Relaxed structures from a DFT study of an N vacancy near the interface of pseudomorphic Al0.25Ga0.75N on GaN(0001)

They can include metastable forms and reference structures, such as a clean host or a free molecule. Learned potentials proposed many of the starting structures, and made any amorphous part.

A periodic cell (Al20Ga140N159, charge -2, net moment 1 μB), relaxed in HSE06:
319
Lattice="12.7344 0 0 0 11.0283 0 0 0 25.7721" pbc="T T T"
N 3.174 1.824 0.677
N 6.366 1.827 0.716
N 9.557 1.824 0.676
N 12.733 1.822 0.709
N 1.589 4.576 0.707
N 4.784 4.569 0.68
N 7.947 4.569 0.68
N 11.143 4.577 0.707
N 3.182 7.332 0.71
N 6.366 7.329 0.664
N 9.55 7.332 0.71
N 12.733 7.335 0.664
N 1.593 10.09 0.714
N 4.772 10.077 0.732
N 7.959 10.078 0.732
N 11.139 10.09 0.714
Ga 1.593 0.905 1.335
Ga 4.768 0.904 1.324
Ga 7.964 0.904 1.323
Ga 11.138 0.905 1.335
Ga 3.187 3.656 1.323
Ga 6.366 3.656 1.341
Ga 9.545 3.656 1.323
Ga 12.733 3.658 1.341
Ga 1.584 6.417 1.33
Ga 4.78 6.408 1.32
Ga 7.952 6.408 1.32
Ga 11.147 6.417 1.33
Ga 6.366 9.157 1.345
Ga 12.733 9.168 1.333
Ga 3.18 9.167 1.351
Ga 9.552 9.167 1.351
N 1.591 0.907 3.293
N 4.772 0.907 3.288
N 7.96 0.907 3.288
N 11.141 0.907 3.293
N -0.001 3.663 3.296
N 3.184 3.664 3.285
N 6.366 3.665 3.296
N 9.548 3.664 3.285
N 1.588 6.421 3.289
N 4.776 6.418 3.282
N 7.956 6.418 3.282
N 11.144 6.421 3.289
N -0.001 9.175 3.291
N 3.18 9.175 3.303
N 6.366 9.171 3.3
N 9.552 9.175 3.303
Ga 3.184 1.827 3.926
Ga 6.366 1.824 3.922
Ga 9.548 1.827 3.926
Ga 12.733 1.826 3.929
Ga 1.592 4.583 3.924
Ga 4.774 4.583 3.926
Ga 7.958 4.583 3.926
Ga 11.14 4.583 3.924
Ga -0.001 7.34 3.931
Ga 3.183 7.336 3.926
Ga 6.366 7.335 3.928
Ga 9.549 7.336 3.926
Ga 1.589 10.097 3.93
Ga 4.774 10.098 3.926
Ga 7.958 10.098 3.926
Ga 11.143 10.097 3.93
N 3.182 1.833 5.884
N 6.366 1.832 5.881
N 9.55 1.833 5.884
N 12.733 1.833 5.885
N 1.59 4.59 5.882
N 4.773 4.589 5.883
N 7.958 4.589 5.883
N 11.141 4.59 5.882
N 3.182 7.345 5.883
N 6.366 7.344 5.885
N 9.549 7.345 5.883
N 12.733 7.347 5.886
N 1.589 10.104 5.886
N 4.773 10.104 5.884
N 7.958 10.104 5.884
N 11.142 10.104 5.886
Ga 1.59 0.914 6.522
Ga 4.774 0.914 6.519
Ga 7.957 0.914 6.519
Ga 11.141 0.914 6.522
Ga 3.182 3.671 6.52
Ga 6.366 3.67 6.52
Ga 9.55 3.671 6.52
Ga 12.733 3.671 6.521
Ga 1.591 6.427 6.521
Ga 4.773 6.427 6.521
Ga 7.958 6.427 6.521
Ga 11.141 6.427 6.521
Ga 3.182 9.185 6.521
Ga 6.366 9.185 6.518
Ga 9.549 9.185 6.521
Ga 12.733 9.185 6.524
N 1.59 0.92 8.478
N 4.774 0.92 8.476
N 7.958 0.92 8.476
N 11.143 0.92 8.478
N -0.001 3.677 8.48
N 3.182 3.678 8.477
N 6.366 3.678 8.479
N 9.551 3.678 8.477
N 1.59 6.434 8.478
N 4.774 6.435 8.477
N 7.959 6.435 8.477
N 11.142 6.434 8.478
N -0.001 9.192 8.48
N 3.182 9.192 8.48
N 6.366 9.193 8.475
N 9.551 9.192 8.48
Ga -0.001 1.838 9.118
Ga 3.182 1.839 9.112
Ga 6.366 1.838 9.114
Ga 9.55 1.839 9.112
Ga 1.591 4.598 9.116
Ga 4.773 4.598 9.114
Ga 7.96 4.598 9.114
Ga 11.141 4.598 9.116
Ga -0.001 7.354 9.116
Ga 3.181 7.354 9.116
Ga 6.366 7.356 9.111
Ga 9.551 7.354 9.116
Ga 1.589 10.112 9.119
Ga 4.776 10.112 9.115
Ga 7.957 10.112 9.115
Ga 11.143 10.112 9.119
N 3.18 1.845 11.066
N 6.366 1.843 11.07
N 9.551 1.845 11.066
N 12.733 1.843 11.076
N 1.591 4.605 11.073
N 4.769 4.606 11.071
N 7.962 4.606 11.071
N 11.141 4.605 11.073
N 3.179 7.36 11.073
N 6.366 7.364 11.064
N 9.552 7.36 11.073
N 12.733 7.361 11.071
N 1.587 10.12 11.077
N 4.776 10.119 11.072
N 7.955 10.119 11.072
N 11.144 10.12 11.077
Ga 1.592 0.929 11.718
Ga 4.771 0.929 11.711
Ga 7.96 0.929 11.711
Ga 11.139 0.929 11.718
Ga 3.179 3.68 11.709
Ga 6.366 3.686 11.695
Ga 9.552 3.68 11.709
Ga 12.733 3.684 11.705
Ga 1.588 6.443 11.715
Ga 4.775 6.447 11.706
Ga 7.956 6.447 11.706
Ga 11.143 6.443 11.714
Ga 3.182 9.201 11.704
Ga 6.366 9.2 11.714
Ga 9.549 9.201 11.704
Ga 12.733 9.197 11.718
N 6.366 3.696 13.64
N 1.621 0.952 13.679
N 4.743 0.953 13.668
N 7.989 0.953 13.668
N 11.112 0.952 13.68
N -0.001 3.687 13.654
N 3.177 3.651 13.666
N 9.556 3.651 13.666
N 1.56 6.464 13.675
N 4.803 6.474 13.662
N 7.929 6.474 13.662
N 11.172 6.464 13.675
N -0.001 9.17 13.68
N 3.183 9.21 13.653
N 6.366 9.176 13.674
N 9.55 9.21 13.653
Ga -0.001 1.852 14.304
Al 3.186 1.851 14.284
Ga 6.366 1.856 14.283
Al 9.547 1.851 14.284
Ga 1.589 4.606 14.295
Ga 4.766 4.616 14.267
Ga 7.966 4.616 14.267
Ga 11.144 4.607 14.295
Al -0.001 7.367 14.282
Ga 3.182 7.373 14.291
Al 6.366 7.372 14.271
Ga 9.551 7.373 14.291
Ga 1.592 10.125 14.3
Ga 4.774 10.13 14.3
Ga 7.959 10.13 14.3
Ga 11.14 10.125 14.3
N 3.191 1.852 16.178
N 6.366 1.909 16.226
N 9.542 1.852 16.178
N 1.558 4.593 16.25
N 4.782 4.612 16.207
N 7.95 4.612 16.207
N 11.174 4.593 16.25
N -0.001 7.37 16.175
N 3.178 7.414 16.244
N 6.366 7.375 16.161
N 9.554 7.414 16.244
N -0.001 1.885 16.262
N 1.62 10.115 16.256
N 4.747 10.123 16.253
N 7.985 10.123 16.253
N 11.112 10.114 16.256
Al 6.366 3.731 16.777
Ga 4.779 6.461 16.842
Ga 7.953 6.461 16.841
Ga 1.609 0.946 16.873
Ga 11.123 0.945 16.873
Ga 4.792 0.96 16.888
Ga 7.94 0.96 16.887
Al -0.001 3.69 16.855
Ga 3.186 3.682 16.852
Ga 9.546 3.682 16.852
Ga 1.585 6.454 16.854
Ga 11.147 6.454 16.854
Ga -0.001 9.201 16.86
Al 3.186 9.217 16.852
Ga 6.366 9.204 16.855
Al 9.546 9.217 16.852
N 6.366 3.842 18.606
N -0.001 3.685 18.744
N 3.184 9.218 18.739
N 9.548 9.219 18.738
N 1.641 0.961 18.834
N 4.791 0.979 18.835
N 7.943 0.979 18.834
N 11.091 0.961 18.834
N 3.188 3.647 18.808
N 9.545 3.647 18.807
N 1.558 6.461 18.809
N 4.794 6.498 18.792
N 7.938 6.498 18.792
N 11.174 6.462 18.809
N -0.001 9.167 18.817
N 6.366 9.17 18.802
Al 3.236 1.844 19.449
Al 9.497 1.844 19.449
Ga -0.001 1.853 19.427
Ga 1.59 4.593 19.413
Ga 4.783 4.631 19.377
Ga 7.95 4.632 19.377
Ga 11.142 4.593 19.413
Al -0.001 7.359 19.413
Ga 3.179 7.388 19.411
Al 6.366 7.373 19.401
Ga 9.553 7.388 19.411
Ga 1.603 10.122 19.42
Ga 4.781 10.141 19.419
Ga 7.951 10.141 19.419
Ga 11.129 10.122 19.42
Ga 6.368 2.084 19.572
N 3.302 1.79 21.342
N 9.43 1.79 21.341
N 4.782 4.61 21.339
N 7.952 4.612 21.338
N -0.001 7.338 21.303
N 6.366 7.328 21.289
N -0.001 1.851 21.383
N 1.563 4.545 21.371
N 11.168 4.545 21.371
N 3.163 7.376 21.369
N 9.569 7.378 21.369
N 4.728 10.008 21.362
N 8.003 10.011 21.362
N 1.622 10.082 21.377
N 11.11 10.082 21.377
Al 6.368 3.667 21.781
Ga 5.012 0.814 22.049
Ga 7.718 0.817 22.049
Ga 1.65 0.915 21.975
Ga 11.082 0.915 21.975
Ga 3.211 3.632 21.962
Ga 9.521 3.632 21.962
Al 12.733 3.652 21.973
Ga 1.582 6.411 21.967
Ga 4.775 6.441 21.963
Ga 7.958 6.442 21.963
Ga 11.149 6.411 21.967
Ga 6.366 9.148 21.966
Al 3.173 9.169 21.977
Al 9.558 9.171 21.977
Ga 12.733 9.175 21.973
N 6.366 3.608 23.746
N 1.623 0.918 23.933
N 11.108 0.919 23.933
N 3.182 3.612 23.923
N 9.55 3.612 23.923
N 12.733 3.656 23.867
N 1.554 6.429 23.927
N 4.811 6.427 23.923
N 7.921 6.427 23.923
N 11.177 6.429 23.927
N 6.366 9.12 23.935
N 12.733 9.131 23.931
N 3.178 9.16 23.874
N 9.553 9.161 23.873
N 4.717 0.895 24.012
N 8.013 0.895 24.011
Al 3.178 1.814 24.544
Ga 6.365 1.801 24.523
Al 9.553 1.814 24.544
Ga 12.733 1.821 24.522
Ga 4.797 4.55 24.482
Ga 7.935 4.55 24.482
Ga 1.59 4.57 24.523
Ga 11.141 4.57 24.522
Ga 3.182 7.328 24.527
Al 6.366 7.325 24.536
Ga 9.55 7.328 24.527
Al 12.733 7.332 24.534
Ga 1.597 10.087 24.53
Ga 11.135 10.087 24.53
Ga 4.767 10.068 24.551
Ga 7.964 10.068 24.551

A periodic cell (Al40Ga280N319, charge +3), relaxed in HSE06:
639
Lattice="12.7344 11.0283 0 -12.7344 11.0283 0 0 0 25.7721" pbc="T T T"
N 0.001 1.84 0.712
N -4.778 4.595 0.71
N -1.591 4.594 0.71
N 1.589 4.594 0.714
N 4.775 4.594 0.725
N 6.366 7.35 0.666
N -6.368 7.354 0.669
N -3.185 7.356 0.711
N -0.001 7.353 0.666
N 3.183 7.353 0.711
N -11.14 10.109 0.711
N -7.961 10.108 0.725
N -4.776 10.108 0.725
N -1.597 10.109 0.711
N 1.591 10.108 0.71
N 4.772 10.107 0.709
N 7.96 10.107 0.709
N 11.141 10.108 0.71
N -9.55 12.868 0.678
N -6.368 12.868 0.688
N -3.186 12.868 0.678
N -0.004 12.868 0.712
N 3.181 12.866 0.665
N 6.366 12.868 0.709
N 9.551 12.866 0.665
N -4.777 15.622 0.725
N -1.592 15.623 0.714
N 1.588 15.622 0.71
N 4.776 15.623 0.71
N -3.186 18.382 0.711
N -0.001 18.381 0.666
N 3.183 18.384 0.711
Ga -3.186 3.669 1.341
Ga -4.78 6.431 1.345
Ga -1.587 6.434 1.343
Ga 1.584 6.439 1.346
Ga 0.001 9.184 1.343
Ga 6.366 9.189 1.342
Ga 1.598 11.95 1.342
Ga 4.77 11.951 1.339
Ga 7.962 11.951 1.339
Ga 11.134 11.95 1.343
Ga 3.183 14.697 1.341
Ga -1.586 17.467 1.346
Ga 1.585 17.463 1.343
Ga 4.778 17.46 1.345
Ga -0.004 20.212 1.344
Ga -0.005 3.677 1.359
Ga 3.174 3.674 1.361
Ga 4.779 6.446 1.354
Ga -9.56 9.185 1.366
Ga -6.368 9.174 1.362
Ga -3.177 9.185 1.366
Ga 3.183 9.194 1.355
Ga 9.549 9.194 1.355
Ga -11.146 11.947 1.353
Ga -1.591 11.947 1.353
Ga -7.966 11.951 1.355
Ga -4.771 11.951 1.355
Ga -6.368 14.705 1.366
Ga -3.177 14.703 1.361
Ga 0.002 14.705 1.359
Ga 6.366 14.703 1.353
Ga -4.782 17.474 1.354
N -3.184 3.674 3.292
N 0 3.676 3.303
N 3.183 3.674 3.302
N -4.778 6.435 3.295
N -1.592 6.435 3.294
N 1.589 6.434 3.295
N 4.777 6.434 3.299
N -9.552 9.191 3.307
N -6.368 9.189 3.303
N -3.185 9.191 3.307
N -0.002 9.189 3.294
N 3.182 9.19 3.301
N 6.366 9.187 3.292
N 9.55 9.19 3.301
N -11.141 11.948 3.298
N -1.596 11.948 3.298
N 1.591 11.948 3.293
N 4.772 11.948 3.291
N 7.96 11.948 3.291
N 11.141 11.948 3.293
N -7.959 11.95 3.297
N -4.778 11.95 3.297
N -6.368 14.701 3.304
N -3.185 14.702 3.302
N -0.002 14.704 3.303
N 3.182 14.702 3.292
N 6.366 14.705 3.3
N -4.779 17.462 3.299
N -1.591 17.463 3.295
N 1.589 17.463 3.294
N 4.776 17.463 3.295
N 0 20.217 3.294
Ga -0.003 1.837 3.939
Ga -4.776 4.594 3.935
Ga -1.595 4.596 3.936
Ga 1.588 4.598 3.942
Ga 4.773 4.597 3.944
Ga -6.368 7.348 3.945
Ga -3.185 7.349 3.939
Ga -0.002 7.353 3.94
Ga 3.181 7.353 3.94
Ga 6.366 7.356 3.945
Ga -11.147 10.109 3.942
Ga -7.96 10.109 3.945
Ga -4.777 10.109 3.945
Ga -1.59 10.109 3.942
Ga 1.59 10.11 3.936
Ga 4.775 10.111 3.935
Ga 7.957 10.111 3.935
Ga 11.142 10.11 3.936
Ga -9.553 12.866 3.947
Ga -6.368 12.866 3.949
Ga -3.184 12.866 3.947
Ga 0.001 12.866 3.939
Ga 3.183 12.866 3.937
Ga 6.366 12.865 3.933
Ga 9.549 12.866 3.937
Ga -4.776 15.625 3.944
Ga -1.591 15.626 3.942
Ga 1.593 15.624 3.936
Ga 4.774 15.622 3.935
Ga -3.183 18.381 3.94
Ga 0 18.381 3.94
Ga 3.182 18.377 3.939
N 0 1.838 5.89
N -4.776 4.596 5.887
N -1.593 4.596 5.888
N 1.592 4.595 5.892
N 4.775 4.595 5.894
N -6.368 7.353 5.894
N -3.185 7.353 5.89
N -0.001 7.352 5.89
N 3.183 7.352 5.89
N 6.366 7.352 5.893
N -11.144 10.11 5.892
N -7.96 10.111 5.894
N -4.777 10.111 5.894
N -1.593 10.11 5.892
N 1.59 10.109 5.888
N 4.774 10.109 5.887
N 7.957 10.109 5.887
N 11.142 10.109 5.888
N -9.551 12.866 5.896
N -6.368 12.866 5.897
N -3.186 12.866 5.896
N -0.002 12.866 5.89
N 3.182 12.866 5.888
N 6.366 12.866 5.886
N 9.55 12.866 5.888
N -4.777 15.623 5.894
N -1.594 15.623 5.892
N 1.591 15.624 5.888
N 4.774 15.624 5.887
N -3.185 18.38 5.89
N -0.001 18.381 5.89
N 3.182 18.381 5.89
Ga -3.185 3.676 6.525
Ga -0.002 3.676 6.528
Ga 3.182 3.677 6.532
Ga -4.776 6.432 6.528
Ga -1.593 6.433 6.527
Ga 1.591 6.434 6.529
Ga 4.774 6.434 6.53
Ga -9.553 9.19 6.53
Ga -6.368 9.19 6.532
Ga -3.184 9.189 6.53
Ga 0 9.191 6.528
Ga 3.183 9.191 6.526
Ga 6.366 9.193 6.527
Ga 9.549 9.191 6.526
Ga -11.145 11.947 6.53
Ga -7.96 11.947 6.536
Ga -4.777 11.947 6.536
Ga -1.592 11.947 6.531
Ga 1.591 11.947 6.526
Ga 4.775 11.948 6.524
Ga 7.957 11.948 6.524
Ga 11.141 11.947 6.526
Ga -6.368 14.705 6.535
Ga -3.185 14.705 6.532
Ga 0 14.705 6.528
Ga 3.183 14.704 6.525
Ga 6.366 14.704 6.524
Ga -4.776 17.462 6.53
Ga -1.593 17.462 6.529
Ga 1.591 17.461 6.527
Ga 4.773 17.46 6.528
Ga -0.002 20.219 6.528
N -3.185 3.676 8.479
N -0.001 3.676 8.484
N 3.183 3.676 8.487
N -4.776 6.433 8.481
N -1.593 6.433 8.481
N 1.591 6.433 8.482
N 4.774 6.432 8.485
N -9.551 9.191 8.487
N -6.368 9.191 8.487
N -3.186 9.191 8.487
N -0.001 9.191 8.481
N 3.183 9.191 8.482
N 6.366 9.191 8.48
N 9.549 9.191 8.482
N -11.143 11.948 8.485
N -7.959 11.948 8.49
N -4.778 11.948 8.49
N -1.594 11.948 8.485
N 1.59 11.947 8.48
N 4.774 11.947 8.478
N 7.958 11.947 8.478
N 11.142 11.947 8.48
N -6.368 14.703 8.492
N -3.186 14.704 8.487
N -0.001 14.705 8.484
N 3.182 14.705 8.479
N 6.366 14.704 8.481
N -4.776 17.461 8.485
N -1.593 17.462 8.482
N 1.591 17.461 8.481
N 4.774 17.461 8.481
N -0.001 20.219 8.481
Ga -0.003 1.837 9.116
Ga -4.776 4.594 9.114
Ga -1.595 4.596 9.115
Ga 1.59 4.597 9.117
Ga 4.773 4.597 9.122
Ga -6.368 7.35 9.114
Ga -3.185 7.349 9.116
Ga -0.002 7.352 9.114
Ga 3.182 7.352 9.116
Ga 6.366 7.354 9.114
Ga -11.146 10.109 9.117
Ga -7.96 10.11 9.121
Ga -4.777 10.11 9.121
Ga -1.591 10.109 9.117
Ga 1.59 10.11 9.115
Ga 4.775 10.111 9.115
Ga 7.957 10.111 9.115
Ga 11.142 10.11 9.115
Ga -9.553 12.866 9.119
Ga -6.368 12.865 9.125
Ga -3.184 12.866 9.119
Ga 0 12.865 9.116
Ga 3.183 12.866 9.112
Ga 6.366 12.865 9.114
Ga 9.549 12.866 9.112
Ga -4.776 15.625 9.122
Ga -1.593 15.625 9.117
Ga 1.593 15.624 9.115
Ga 4.773 15.623 9.114
Ga -3.184 18.381 9.116
Ga -0.001 18.381 9.114
Ga 3.182 18.378 9.116
N -0.002 1.836 11.074
N -4.774 4.596 11.072
N -1.596 4.596 11.073
N 1.592 4.597 11.075
N 4.774 4.596 11.084
N -3.185 7.348 11.074
N -6.368 7.35 11.069
N -0.001 7.352 11.069
N 3.182 7.351 11.074
N 6.366 7.354 11.069
N -11.147 10.11 11.075
N -7.958 10.112 11.084
N -4.778 10.112 11.084
N -1.59 10.11 11.075
N 1.588 10.111 11.073
N 4.776 10.111 11.072
N 7.955 10.111 11.072
N 11.144 10.111 11.073
N -9.551 12.865 11.079
N -6.368 12.864 11.09
N -3.186 12.865 11.079
N -0.001 12.864 11.074
N 3.183 12.866 11.067
N 6.366 12.864 11.071
N 9.549 12.866 11.066
N -4.776 15.625 11.084
N -1.594 15.625 11.075
N 1.593 15.624 11.073
N 4.772 15.624 11.072
N -3.184 18.379 11.074
N -0.001 18.38 11.069
N 3.182 18.377 11.074
Ga -3.186 3.673 11.706
Ga -0.003 3.676 11.695
Ga 3.179 3.676 11.706
Ga -4.778 6.431 11.706
Ga -1.59 6.433 11.706
Ga 1.588 6.436 11.706
Ga 4.776 6.44 11.706
Ga -9.556 9.187 11.694
Ga -6.368 9.183 11.704
Ga -3.181 9.187 11.694
Ga 0.001 9.188 11.706
Ga 3.183 9.193 11.694
Ga 6.366 9.192 11.706
Ga 9.549 9.193 11.694
Ga -11.146 11.947 11.706
Ga -7.963 11.948 11.715
Ga -4.774 11.948 11.714
Ga -1.59 11.947 11.706
Ga 1.595 11.949 11.706
Ga 4.773 11.949 11.705
Ga 7.959 11.949 11.705
Ga 11.137 11.949 11.706
Ga -6.368 14.706 11.705
Ga -3.181 14.705 11.706
Ga 0.001 14.704 11.695
Ga 3.183 14.701 11.706
Ga 6.366 14.703 11.694
Ga -4.778 17.468 11.706
Ga -1.59 17.464 11.706
Ga 1.588 17.461 11.706
Ga 4.776 17.459 11.706
Ga -0.003 20.216 11.706
N -0.002 3.676 13.647
N -9.556 9.187 13.648
N -3.181 9.187 13.648
N 3.183 9.193 13.646
N 9.549 9.193 13.646
N -0.001 14.704 13.647
N 6.366 14.704 13.645
N -3.185 3.641 13.669
N 3.179 3.644 13.673
N -4.806 6.448 13.671
N -1.562 6.449 13.671
N 1.561 6.452 13.672
N 4.804 6.456 13.672
N -6.368 9.15 13.672
N 0 9.155 13.671
N 6.366 9.158 13.67
N -11.117 11.963 13.671
N -7.988 11.965 13.697
N -4.749 11.965 13.697
N -1.619 11.963 13.672
N 1.622 11.965 13.67
N 4.745 11.965 13.669
N 7.987 11.965 13.669
N 11.11 11.965 13.67
N -6.368 14.703 13.673
N -3.182 14.672 13.673
N 3.183 14.669 13.669
N -4.806 17.484 13.672
N -1.563 17.48 13.672
N 1.559 17.477 13.671
N 4.803 17.477 13.671
N -0.002 20.184 13.671
Ga -0.007 1.84 14.278
Ga -4.778 4.59 14.279
Ga -1.594 4.593 14.279
Ga 1.582 4.598 14.278
Ga 4.764 4.606 14.27
Al -6.368 7.342 14.265
Ga -3.183 7.347 14.278
Al -0.002 7.353 14.266
Ga 3.179 7.36 14.278
Al 6.366 7.359 14.266
Ga -11.147 10.107 14.278
Ga -7.965 10.092 14.267
Ga -4.772 10.092 14.267
Ga -1.59 10.106 14.278
Ga 1.593 10.11 14.279
Ga 4.773 10.112 14.279
Ga 7.959 10.112 14.279
Ga 11.139 10.11 14.279
Al -9.566 12.871 14.258
Ga -6.368 12.869 14.286
Al -3.171 12.871 14.258
Ga 0.005 12.869 14.278
Al 3.185 12.867 14.266
Ga 6.366 12.868 14.279
Al 9.547 12.866 14.266
Ga -4.767 15.634 14.27
Ga -1.585 15.627 14.278
Ga 1.592 15.621 14.279
Ga 4.776 15.619 14.279
Ga -3.182 18.388 14.278
Al 0 18.381 14.266
Ga 3.181 18.375 14.278
N -0.006 1.874 16.242
N -4.807 4.575 16.241
N -1.564 4.576 16.241
N 1.558 4.58 16.243
N 4.792 4.592 16.239
N -6.368 7.347 16.167
N -3.184 7.38 16.242
N -0.002 7.353 16.166
N 3.178 7.393 16.242
N 6.366 7.357 16.168
N -11.114 10.091 16.244
N -7.995 10.072 16.238
N -4.742 10.071 16.238
N -1.623 10.091 16.244
N 1.62 10.094 16.241
N 4.744 10.094 16.241
N 7.988 10.094 16.241
N 11.113 10.094 16.241
N -9.571 12.873 16.164
N -3.166 12.873 16.164
N 0.004 12.903 16.242
N 3.185 12.867 16.165
N 6.366 12.901 16.24
N 9.548 12.867 16.165
N -4.794 15.621 16.239
N -1.56 15.608 16.243
N 1.561 15.604 16.241
N 4.805 15.603 16.241
N -3.18 18.421 16.242
N 0 18.381 16.166
N 3.181 18.408 16.242
N -6.368 12.901 16.329
Ga -3.187 3.666 16.837
Al -0.006 3.677 16.833
Ga 3.172 3.678 16.832
Ga -4.782 6.428 16.837
Ga -1.583 6.431 16.836
Ga 1.58 6.441 16.836
Ga 4.775 6.459 16.833
Al -9.565 9.173 16.831
Ga -6.368 9.164 16.83
Al -3.171 9.173 16.831
Ga 0.004 9.181 16.837
Al 3.182 9.198 16.833
Ga 6.366 9.193 16.838
Al 9.55 9.198 16.833
Ga -11.158 11.947 16.836
Ga -8.027 11.916 16.769
Ga -4.71 11.916 16.769
Ga -1.578 11.947 16.836
Ga 1.605 11.952 16.836
Ga 4.769 11.954 16.838
Ga 7.963 11.954 16.838
Ga 11.127 11.952 16.836
Ga -3.174 14.706 16.832
Al 0.004 14.706 16.833
Ga 3.184 14.694 16.837
Al 6.366 14.701 16.835
Al -6.368 14.768 16.781
Ga -4.778 17.487 16.833
Ga -1.583 17.47 16.836
Ga 1.581 17.459 16.836
Ga 4.78 17.456 16.837
Ga -0.006 20.209 16.837
N 0.001 3.677 18.731
N -9.555 9.185 18.733
N -3.182 9.185 18.733
N 3.181 9.196 18.73
N 9.551 9.196 18.73
N -6.368 14.738 18.722
N -0.003 14.705 18.731
N 6.366 14.703 18.731
N -3.184 3.639 18.799
N 3.186 3.639 18.805
N -4.81 6.45 18.8
N -1.558 6.449 18.798
N 1.558 6.452 18.8
N 4.805 6.458 18.803
N -6.368 9.151 18.804
N -0.001 9.153 18.801
N 6.366 9.156 18.801
N -11.111 11.966 18.804
N -8.01 11.951 18.796
N -4.727 11.951 18.796
N -1.625 11.966 18.804
N 1.625 11.967 18.798
N 4.742 11.967 18.799
N 7.99 11.967 18.799
N 11.108 11.968 18.798
Ga -6.368 12.865 18.842
N -3.188 14.668 18.805
N 3.182 14.667 18.799
N -4.808 17.487 18.803
N -1.56 17.48 18.8
N 1.556 17.477 18.798
N 4.807 17.478 18.8
N -0.002 20.181 18.802
Ga -0.013 1.849 19.391
Ga -4.784 4.584 19.4
Ga -1.59 4.589 19.399
Ga 1.574 4.598 19.4
Ga 4.76 4.612 19.383
Al -6.368 7.336 19.4
Ga -3.182 7.342 19.393
Al -0.004 7.352 19.399
Ga 3.172 7.373 19.39
Al 6.366 7.365 19.395
Ga -11.144 10.101 19.396
Ga -7.971 10.077 19.378
Ga -4.766 10.077 19.378
Ga -1.592 10.101 19.395
Ga 1.598 10.11 19.399
Ga 4.768 10.112 19.4
Ga 7.965 10.112 19.4
Ga 11.134 10.11 19.399
Al -9.568 12.875 19.384
Al -3.169 12.875 19.384
Ga 0.01 12.877 19.391
Al 3.186 12.867 19.399
Ga 6.366 12.873 19.401
Al 9.546 12.867 19.399
Ga -4.763 15.64 19.383
Ga -1.576 15.626 19.399
Ga 1.588 15.617 19.399
Ga 4.782 15.612 19.4
Ga -3.174 18.402 19.39
Al 0.001 18.38 19.399
Ga 3.18 18.37 19.393
N -6.368 7.352 21.295
N -0.006 7.352 21.292
N 6.366 7.354 21.295
N -9.558 12.88 21.287
N -3.179 12.88 21.287
N 3.186 12.868 21.291
N 9.546 12.867 21.291
N 0.004 18.38 21.292
N -0.014 1.884 21.355
N -4.811 4.572 21.361
N -1.56 4.572 21.36
N 1.561 4.576 21.364
N 4.785 4.599 21.353
N -3.183 7.364 21.355
N 3.16 7.408 21.354
N -11.105 10.091 21.364
N -7.997 10.059 21.354
N -4.74 10.059 21.354
N -1.631 10.091 21.364
N 1.616 10.098 21.361
N 4.739 10.092 21.361
N 7.992 10.092 21.361
N 11.116 10.098 21.361
N 0.012 12.912 21.355
N 6.366 12.902 21.361
N -4.788 15.627 21.354
N -1.564 15.604 21.364
N 1.558 15.6 21.36
N 4.808 15.6 21.361
N -3.163 18.436 21.354
N 3.181 18.392 21.355
Ga -3.188 3.665 21.968
Al -0.009 3.681 21.971
Ga 3.163 3.686 21.993
Ga -4.785 6.419 21.971
Ga -1.58 6.421 21.969
Ga 1.572 6.443 21.971
Ga 4.744 6.522 21.971
Al -9.591 9.125 21.971
Ga -6.368 9.147 21.994
Al -3.146 9.125 21.971
Ga 0.009 9.176 21.97
Al 3.175 9.21 21.969
Ga 6.366 9.204 21.97
Al 9.557 9.21 21.969
Ga -11.215 11.943 21.973
Ga -1.522 11.943 21.973
Ga 1.615 11.955 21.969
Ga 4.77 11.956 21.968
Ga 7.962 11.956 21.968
Ga 11.117 11.955 21.97
Ga -3.166 14.714 21.993
Al 0.006 14.71 21.971
Ga 3.185 14.693 21.968
Al 6.366 14.698 21.969
Ga 1.577 17.45 21.97
Ga 4.783 17.447 21.971
Ga -4.746 17.55 21.971
Ga -1.574 17.471 21.971
Ga -0.011 20.205 21.97
Ga -8.339 11.734 22.103
Ga -4.398 11.734 22.103
Al -6.368 15.179 22.12
N -3.184 3.636 23.923
N 3.181 3.639 23.933
N 0 3.676 23.862
N -4.81 6.452 23.924
N -1.558 6.452 23.923
N 1.556 6.455 23.924
N 4.809 6.45 23.92
N -6.368 9.147 23.933
N -9.548 9.192 23.858
N -3.189 9.192 23.858
N -0.004 9.152 23.923
N 3.181 9.191 23.86
N 6.366 9.15 23.923
N 9.551 9.191 23.86
N -11.105 11.969 23.92
N -8 11.964 23.93
N -4.737 11.964 23.93
N -1.632 11.969 23.92
N 1.623 11.968 23.923
N 4.74 11.967 23.923
N 7.992 11.967 23.923
N 11.109 11.968 23.923
N -6.368 14.713 23.87
N -3.184 14.667 23.933
N -0.002 14.704 23.862
N 3.182 14.664 23.923
N 6.366 14.704 23.861
N -4.812 17.479 23.92
N -1.558 17.483 23.924
N 1.556 17.481 23.923
N 4.808 17.48 23.924
N 0.001 20.18 23.923
Ga -0.013 1.848 24.541
Ga -4.782 4.585 24.534
Ga -1.594 4.59 24.535
Ga 1.568 4.602 24.543
Ga -3.183 7.343 24.539
Al -0.004 7.353 24.544
Ga 3.172 7.369 24.541
Al 6.366 7.363 24.548
Ga -11.145 10.102 24.541
Ga -1.592 10.102 24.54
Ga 1.595 10.11 24.535
Ga 4.769 10.111 24.534
Ga 7.963 10.111 24.534
Ga 11.137 10.11 24.536
Ga -6.368 12.876 24.531
Ga 0.01 12.876 24.541
Al 3.185 12.867 24.542
Ga 6.366 12.871 24.532
Al 9.547 12.867 24.542
Ga -1.571 15.631 24.543
Ga 1.591 15.619 24.535
Ga 4.779 15.614 24.534
Ga -3.174 18.397 24.541
Al 0.002 18.382 24.544
Ga 3.181 18.371 24.539
Ga 4.74 4.613 24.575
Al -6.368 7.331 24.55
Ga -7.964 10.062 24.576
Ga -4.773 10.062 24.576
Al -9.582 12.887 24.577
Al -3.154 12.887 24.577
Ga -4.743 15.641 24.575
